Relaxed structures: C2/m Sr2Ru3O10(10-1) on Pnma Ir2Si(001)

1 cell of Sr2Ru3O10(10-1) on 3 of Ir2Si(001), with [010] along [100]; the film is strained by +4.9% and −4.8% in the plane and −0.1% along its normal. The learned potential PET-MAD placed the film on the substrate, for up to three pairs of terminations. DFT then relaxed up to 6 Å on each side of the interface, with the rest of the substrate held and the rest of the film rigid, and the same atoms of each slab alone.

The interface (48 Ir, 40 O, 12 Ru, 24 Si and 8 Sr atoms), relaxed in r2SCAN+rVV10:
132
Lattice="0 5.2647 0 -11.9291 0 0 0 0 40.32" pbc="T T F"
Ir -10.932 1.65 6.901
Ir -6.955 1.65 6.901
Ir -2.979 1.65 6.901
Si -10.933 4.06 7.053
Si -6.957 4.06 7.053
Si -2.98 4.06 7.053
Ir -8.943 0.075 7.663
Ir -4.966 0.075 7.663
Ir -0.99 0.075 7.663
Ir -8.946 2.783 8.391
Ir -4.97 2.783 8.391
Ir -0.993 2.783 8.391
Si -10.936 1.564 9.239
Si -6.96 1.564 9.239
Si -2.983 1.564 9.239
Ir -10.934 4.396 9.471
Ir -6.957 4.396 9.471
Ir -2.981 4.396 9.471
Ir -8.946 0.846 10.511
Ir -4.97 0.846 10.511
Ir -0.994 0.846 10.511
Si -8.946 3.698 10.744
Si -4.97 3.698 10.744
Si -0.993 3.698 10.744
Ir -10.934 2.497 11.528
Ir -6.957 2.497 11.528
Ir -2.981 2.497 11.528
Ir -10.935 5.14 12.248
Ir -6.959 5.14 12.248
Ir -2.982 5.14 12.248
Si -8.947 1.083 13.01
Si -4.971 1.083 13.01
Si -0.994 1.083 13.01
Ir -8.947 3.479 13.218
Ir -4.971 3.479 13.218
Ir -0.994 3.479 13.218
Ir -10.935 1.786 14.347
Ir -6.959 1.786 14.347
Ir -2.982 1.786 14.347
Si -10.935 4.181 14.555
Si -6.959 4.181 14.555
Si -2.982 4.181 14.555
Ir -8.947 0.125 15.316
Ir -4.971 0.125 15.316
Ir -0.994 0.125 15.316
Ir -8.93 2.778 16.024
Ir -4.953 2.746 16.096
Ir -1.024 2.77 16.071
Si -6.916 1.527 16.817
Si -10.946 1.6 16.807
Si -3.001 1.58 16.893
Ir -10.946 4.37 17.042
Ir -6.927 4.43 17.034
Ir -2.99 4.45 17.046
Ir -9.007 0.855 18.02
Ir -0.956 0.844 18.062
Ir -4.934 0.785 18.329
Si -8.96 3.68 18.301
Si -4.944 3.607 18.44
Si -0.985 3.712 18.454
Ir -7.014 2.493 19.091
Ir -10.944 2.425 19.221
Ir -2.925 2.53 19.181
Ir -10.851 5.058 19.849
Ir -7.186 5.227 19.779
Ir -2.605 5.256 19.886
Si -5.123 0.554 20.712
Si -0.632 1.091 20.743
Si -8.989 1.085 20.787
Ir -8.95 3.442 20.772
Ir -1.04 3.426 20.943
Ir -6.351 3.567 21.381
O -3.881 5.101 21.546
O -5.351 1.817 21.747
O -0.019 0.981 22.397
O -2.496 3.068 22.369
O -9.03 0.944 22.503
Ru -10.486 4.781 22.658
Ru -10.459 2.41 22.775
Ru -4.304 3.41 22.816
O -0.095 3.575 22.752
O -8.95 3.623 22.892
O -6.303 3.517 23.331
Sr -2.225 0.758 23.442
Sr -6.415 0.807 23.949
O -4.261 2.053 24.121
O -4.163 4.76 24.081
O -10.696 4.91 24.6
O -10.401 2.288 24.754
O -8.304 0.724 25.508
O -2.377 3.425 25.651
O -2.617 0.802 25.771
Ru -10.131 0.848 25.952
Ru -3.875 2.254 26.022
Ru -3.882 4.607 26.02
Sr -8.027 3.443 26.115
O -5.172 0.802 26.279
O -5.389 3.44 26.283
Sr -11.922 3.485 26.427
O -11.876 0.855 26.654
O -9.736 2.128 27.372
O -9.771 4.779 27.38
O -3.456 2.161 27.861
O -3.423 4.776 27.858
O -7.589 0.813 28.462
O -7.812 3.452 28.561
O -1.194 3.45 28.559
Sr -0.776 0.828 29.021
Ru -8.941 2.009 29.147
Ru -2.978 3.463 29.139
Ru -8.943 4.894 29.146
Sr -5.209 0.824 29.207
O -10.117 3.45 29.683
O -10.325 0.82 29.78
O -4.708 3.473 29.834
O -2.509 2.086 30.422
O -2.494 4.825 30.427
O -8.112 2.127 30.838
O -8.108 4.779 30.836
O -6.059 0.825 31.671
Sr -5.926 3.46 31.973
O -0.59 3.452 32.066
O -0.774 0.822 32.217
Ru -2.054 2.231 32.219
Sr -9.838 3.456 32.195
Ru -2.052 4.674 32.227
Ru -7.814 0.825 32.343
O -9.618 0.818 32.489
O -3.459 3.451 32.669
O -3.106 0.819 32.921
O -7.589 2.213 33.4
O -7.585 4.705 33.405

The strained slab of C2/m Sr2Ru3O10(10-1) alone (40 O, 12 Ru and 8 Sr atoms), relaxed in r2SCAN+rVV10:
60
Lattice="0 5.2647 0 -11.9291 0 0 0 0 25.6" pbc="T T F"
O -5.86 4.669 6.842
O -5.44 1.958 7.122
O -10.029 3.434 7.604
O -9.626 0.799 7.842
O -3.557 3.563 7.869
Ru -5.352 3.493 8
Ru -11.104 1.976 8.219
Ru -11.108 4.888 8.216
Sr -3.231 0.911 8.335
O -0.434 3.429 8.363
Sr -7.198 0.824 8.517
O -0.68 0.803 8.483
O -7.071 3.374 8.791
O -5.052 4.732 9.498
O -5.01 2.104 9.566
O -10.631 2.203 10.021
O -10.656 4.663 10.022
O -8.475 0.779 10.616
O -2.852 3.428 10.666
O -3.064 0.808 10.777
Sr -8.055 3.431 11.214
Ru -10.207 0.796 11.275
Ru -4.259 2.263 11.282
Ru -4.242 4.619 11.278
Sr -0.471 3.431 11.359
O -5.392 0.806 11.833
O -0.075 0.813 11.825
O -5.634 3.441 11.907
O -9.767 2.101 12.571
O -9.802 4.751 12.579
O -3.487 2.134 13.06
O -3.454 4.748 13.056
O -7.62 0.785 13.661
O -7.844 3.425 13.759
O -1.225 3.423 13.757
Sr -0.807 0.8 14.22
Ru -8.972 1.981 14.345
Ru -3.009 3.436 14.337
Ru -8.974 4.866 14.345
Sr -5.241 0.797 14.405
O -10.149 3.423 14.882
O -10.357 0.793 14.979
O -4.739 3.446 15.032
O -2.541 2.059 15.621
O -2.525 4.798 15.626
O -8.143 2.099 16.037
O -8.139 4.751 16.035
O -6.091 0.798 16.87
Sr -5.957 3.433 17.172
O -0.621 3.425 17.265
O -0.805 0.794 17.416
Ru -2.085 2.203 17.417
Sr -9.87 3.429 17.394
Ru -2.083 4.646 17.426
Ru -7.845 0.797 17.542
O -9.65 0.791 17.688
O -3.49 3.424 17.868
O -3.138 0.792 18.119
O -7.62 2.186 18.598
O -7.616 4.678 18.603

The interface (48 Ir, 40 O, 12 Ru, 24 Si and 8 Sr atoms), relaxed in r2SCAN+rVV10:
132
Lattice="0 5.2647 0 -11.9291 0 0 0 0 40.32" pbc="T T F"
Ir -10.932 1.65 6.751
Ir -6.955 1.65 6.751
Ir -2.979 1.65 6.751
Si -10.933 4.06 6.903
Si -6.957 4.06 6.903
Si -2.98 4.06 6.903
Ir -8.943 0.075 7.513
Ir -4.966 0.075 7.513
Ir -0.99 0.075 7.513
Ir -8.946 2.783 8.241
Ir -4.97 2.783 8.241
Ir -0.993 2.783 8.241
Si -10.936 1.564 9.089
Si -6.96 1.564 9.089
Si -2.983 1.564 9.089
Ir -10.934 4.396 9.321
Ir -6.957 4.396 9.321
Ir -2.981 4.396 9.321
Ir -8.946 0.846 10.361
Ir -4.97 0.846 10.361
Ir -0.994 0.846 10.361
Si -8.946 3.698 10.594
Si -4.97 3.698 10.594
Si -0.993 3.698 10.594
Ir -10.934 2.497 11.378
Ir -6.957 2.497 11.378
Ir -2.981 2.497 11.378
Ir -10.935 5.14 12.098
Ir -6.959 5.14 12.098
Ir -2.982 5.14 12.098
Si -8.947 1.083 12.86
Si -4.971 1.083 12.86
Si -0.994 1.083 12.86
Ir -8.947 3.479 13.068
Ir -4.971 3.479 13.068
Ir -0.994 3.479 13.068
Ir -10.935 1.786 14.197
Ir -6.959 1.786 14.197
Ir -2.982 1.786 14.197
Si -10.935 4.181 14.405
Si -6.959 4.181 14.405
Si -2.982 4.181 14.405
Ir -8.947 0.125 15.166
Ir -4.971 0.125 15.166
Ir -0.994 0.125 15.166
Ir -8.956 2.759 15.904
Ir -4.976 2.761 15.895
Ir -0.991 2.762 15.917
Si -10.939 1.563 16.714
Si -6.964 1.566 16.696
Si -2.989 1.565 16.684
Ir -10.946 4.422 16.892
Ir -6.954 4.42 16.874
Ir -2.997 4.406 16.883
Ir -1.02 0.847 17.965
Ir -8.94 0.856 17.981
Ir -4.98 0.881 17.969
Si -8.951 3.706 18.159
Si -4.974 3.674 18.212
Si -0.996 3.681 18.212
Ir -10.919 2.526 19.042
Ir -6.978 2.546 19.037
Ir -2.982 2.453 19.036
Ir -2.891 5.087 19.65
Ir -6.961 5.242 19.692
Ir -11.044 5.211 19.794
Si -4.875 0.748 20.442
Si -9.048 1.184 20.506
Ir -8.986 3.667 20.542
Ir -0.97 3.395 20.602
Ir -5.008 3.64 20.624
Si -1.12 0.967 20.72
O -4.665 1.887 21.616
O -7.796 3.531 22.133
O -9.071 1.128 22.156
O -1.96 3.308 22.343
O -1.506 0.762 22.407
Ru -3.006 4.745 23.099
Ru -3.067 1.885 23.186
Sr -6.766 0.262 23.282
Ru -9.109 2.901 23.286
Sr -11.088 0.321 23.461
O -10.91 3.016 23.494
O -4.242 3.348 23.681
O -4.343 0.646 23.868
O -8.53 1.677 24.468
O -8.722 4.357 24.459
O -2.085 4.522 24.781
O -2.16 1.975 24.893
O -6.436 3.153 25.585
O -6.679 0.491 25.708
O -11.914 0.569 25.672
Ru -1.822 0.558 26.155
Sr -11.639 3.137 26.236
Ru -7.849 4.318 26.239
Ru -7.797 1.963 26.274
Sr -3.969 3.192 26.262
O -8.977 0.507 26.783
O -3.587 0.503 26.759
O -9.218 3.106 26.849
O -1.425 1.839 27.516
O -1.39 4.489 27.508
O -7.006 1.842 27.994
O -7.039 4.457 27.997
O -11.176 0.496 28.709
O -4.835 3.132 28.713
O -11.412 3.165 28.781
Sr -4.465 0.505 29.178
Sr -8.775 0.571 29.294
Ru -0.621 1.717 29.28
Ru -6.604 3.149 29.294
Ru -0.684 4.607 29.256
O -2.07 0.559 29.828
O -1.785 3.155 29.806
O -8.399 3.185 29.906
O -6.308 1.671 30.589
O -6.141 4.373 30.701
O -11.777 1.696 31.028
O -4.056 2.918 31.223
O -0.113 4.464 31.156
O -3.987 0.426 31.867
O -9.482 0.689 31.964
Ru -5.272 1.863 32.177
Ru -11.238 0.349 32.33
Sr -1.787 2.838 32.279
Sr -8.84 3.164 32.263
Ru -5.136 4.219 32.331
O -6.524 2.983 33.035
O -6.018 0.375 33.156
O -10.832 4.09 33.239
O -0.267 1.159 33.528
O -4.047 3.461 33.595

The strained slab of C2/m Sr2Ru3O10(10-1) alone (40 O, 12 Ru and 8 Sr atoms), relaxed in r2SCAN+rVV10:
60
Lattice="0 5.2647 0 -11.9291 0 0 0 0 25.6" pbc="T T F"
O -4.094 0.54 6.983
O -8.109 3.757 7.012
O -9.512 1.476 7.259
O -2.293 3.186 7.464
O -1.769 0.571 7.648
Ru -9.039 2.938 8.206
Sr -6.5 0.051 8.332
Sr -11.387 0.456 8.344
Ru -3.193 1.731 8.268
Ru -3.162 4.649 8.274
O -4.416 3.207 8.638
O -10.791 3.227 8.671
O -4.318 0.553 9.33
O -8.202 1.749 9.32
O -8.51 4.287 9.502
O -2.237 1.897 9.984
O -2.211 4.434 9.976
O -0.028 0.559 10.669
O -6.329 3.187 10.721
O -6.598 0.506 10.778
Ru -1.837 0.534 11.247
Ru -7.714 1.974 11.281
Sr -11.606 3.161 11.264
Ru -7.799 4.339 11.267
Sr -3.953 3.15 11.393
O -8.93 0.524 11.757
O -9.173 3.092 11.8
O -3.582 0.509 11.911
O -1.415 1.834 12.568
O -1.379 4.484 12.56
O -6.995 1.837 13.046
O -7.028 4.452 13.049
O -11.165 0.491 13.761
O -4.824 3.127 13.765
O -11.401 3.16 13.833
Sr -4.454 0.5 14.23
Sr -8.764 0.566 14.347
Ru -0.61 1.712 14.332
Ru -6.594 3.144 14.346
Ru -0.673 4.602 14.308
O -2.059 0.554 14.88
O -1.774 3.15 14.858
O -8.388 3.18 14.958
O -6.297 1.666 15.641
O -6.13 4.368 15.753
O -11.766 1.691 16.08
O -0.102 4.459 16.208
O -4.045 2.913 16.275
O -3.976 0.421 16.919
O -9.471 0.684 17.016
Ru -5.261 1.857 17.229
Sr -1.776 2.833 17.332
Sr -8.829 3.159 17.315
Ru -11.227 0.344 17.382
Ru -5.125 4.214 17.383
O -6.513 2.978 18.087
O -6.007 0.37 18.208
O -10.821 4.085 18.291
O -0.256 1.154 18.58
O -4.036 3.456 18.647
